Relaxed surfaces of CdIn (R-3m)

Miller indices refer to the conventional cell with roughly a = 3.4 Å, c = 13.9 Å. A slab's termination, or an adsorbate's site, needn't be the most stable one. Unless it was free, the lattice is the bulk crystal's, which may come from another functional.

A (01-12) slab (6 Cd and 6 In atoms), relaxed in r2SCAN+rVV10:
12
Lattice="3.4718 0 0 0 4.9521 0 0 0 28.1267" pbc="T T F"
In 1.736 2.246 7.133
Cd 0 4.716 7.289
Cd 1.736 3.678 9.9
In 0 1.22 10.004
Cd 0 2.475 12.749
In 1.736 4.943 12.666
Cd 1.736 1.344 15.378
In 0 3.828 15.461
In 1.736 2.599 18.123
Cd 0 0.141 18.227
Cd 1.736 4.055 20.838
In 0 1.573 20.994

A (02-21) slab (22 Cd and 22 In atoms), relaxed in r2SCAN+rVV10:
44
Lattice="3.4718 0 0 0 18.2236 0 0 0 30.8163" pbc="T T F"
In 0 6.605 7.27
Cd 1.736 4.272 8.095
Cd 0 13.452 8.243
In 0 1.92 8.576
In 1.736 11.084 8.727
Cd 0 8.757 9.234
Cd 1.736 17.885 9.414
In 0 15.618 10.103
In 1.736 6.463 10.255
Cd 0 4.056 10.884
Cd 1.736 13.194 11.041
In 1.736 1.73 11.632
In 0 10.775 11.61
Cd 0 17.617 12.449
Cd 1.736 8.479 12.457
In 1.736 15.25 13.146
In 0 6.088 13.159
Cd 0 12.833 13.849
Cd 1.736 3.707 13.853
In 0 1.398 14.74
In 1.736 10.499 14.7
Cd 0 8.12 15.408
Cd 1.736 17.232 15.408
In 1.736 5.741 16.117
In 0 14.841 16.076
Cd 0 3.407 16.967
Cd 1.736 12.532 16.963
In 1.736 0.989 17.67
In 0 10.151 17.657
Cd 1.736 7.76 18.359
Cd 0 16.846 18.367
In 0 5.465 19.206
In 1.736 14.51 19.184
Cd 1.736 3.046 19.776
Cd 0 12.183 19.932
In 1.736 9.776 20.561
In 0 0.621 20.713
Cd 1.736 16.578 21.402
Cd 0 7.482 21.582
In 1.736 5.155 22.089
In 0 14.32 22.24
Cd 0 2.787 22.573
Cd 1.736 11.967 22.721
In 0 9.635 23.546
